Relaxed structures: Mg2AuZn3

In Mg2AuZn3, every Au atom was replaced by Ag or Pt. Each began in the structure of Mg2AuZn3, and the atoms and the lattice relaxed within its symmetry.

Mg2AuZn3 (R-3m), relaxed in AM05 (VASP):
{"group": "R-3m", "cell": {"a": 5.116, "c": 13.013}, "sites": [["Au", "3a", 0, 0, 0], ["Mg", "6c", 0, 0, 0.3742], ["Zn", "9d", 0, 0.5, 0.5]]}

Mg2AuZn3 (R-3m), relaxed in SCAN+rVV10 (VASP):
{"group": "R-3m", "cell": {"a": 5.067, "c": 12.88}, "sites": [["Au", "3a", 0, 0, 0], ["Mg", "6c", 0, 0, 0.3733], ["Zn", "9d", 0, 0.5, 0.5]]}

Mg2AuZn3 (R-3m), relaxed in BLYP (SIESTA):
{"group": "R-3m", "cell": {"a": 5.209, "c": 13.464}, "sites": [["Au", "3a", 0, 0, 0], ["Mg", "6c", 0, 0, 0.3747], ["Zn", "9d", 0, 0.5, 0.5]]}

Mg2AgZn3 (R-3m), relaxed in PBEsol (our DFT code):
{"group": "R-3m", "cell": {"a": 5.119, "c": 13.04}, "sites": [["Ag", "3a", 0, 0, 0], ["Mg", "6c", 0, 0, 0.3757], ["Zn", "9d", 0, 0.5, 0.5]]}

Mg2AgZn3 (R-3m), relaxed in HSE06 (our DFT code):
{"group": "R-3m", "cell": {"a": 5.221, "c": 13.126}, "sites": [["Ag", "3a", 0, 0, 0], ["Mg", "6c", 0, 0, 0.3751], ["Zn", "9d", 0, 0.5, 0.5]]}

Mg2PtZn3 (R-3m), relaxed in PBEsol (our DFT code):
{"group": "R-3m", "cell": {"a": 5.054, "c": 12.805}, "sites": [["Mg", "6c", 0, 0, 0.3709], ["Pt", "3a", 0, 0, 0], ["Zn", "9d", 0, 0.5, 0.5]]}

Mg2PtZn3 (R-3m), relaxed in AM05 (VASP):
{"group": "R-3m", "cell": {"a": 5.058, "c": 12.798}, "sites": [["Mg", "6c", 0, 0, 0.371], ["Pt", "3a", 0, 0, 0], ["Zn", "9d", 0, 0.5, 0.5]]}

Mg2PtZn3 (R-3m), relaxed in SCAN+rVV10 (VASP):
{"group": "R-3m", "cell": {"a": 5.015, "c": 12.659}, "sites": [["Mg", "6c", 0, 0, 0.3707], ["Pt", "3a", 0, 0, 0], ["Zn", "9d", 0, 0.5, 0.5]]}

Mg2PtZn3 (R-3m), relaxed in r2SCAN+SOC (our DFT code):
{"group": "R-3m", "cell": {"a": 5.065, "c": 12.844}, "sites": [["Mg", "6c", 0, 0, 0.3709], ["Pt", "3a", 0, 0, 0], ["Zn", "9d", 0, 0.5, 0.5]]}

Mg2PtZn3 (R-3m), relaxed in HSE06 (our DFT code):
{"group": "R-3m", "cell": {"a": 5.124, "c": 12.887}, "sites": [["Mg", "6c", 0, 0, 0.3706], ["Pt", "3a", 0, 0, 0], ["Zn", "9d", 0, 0.5, 0.5]]}

Mg2PtZn3 (R-3m), relaxed in BLYP (SIESTA):
{"group": "R-3m", "cell": {"a": 5.169, "c": 13.087}, "sites": [["Mg", "6c", 0, 0, 0.3708], ["Pt", "3a", 0, 0, 0], ["Zn", "9d", 0, 0.5, 0.5]]}
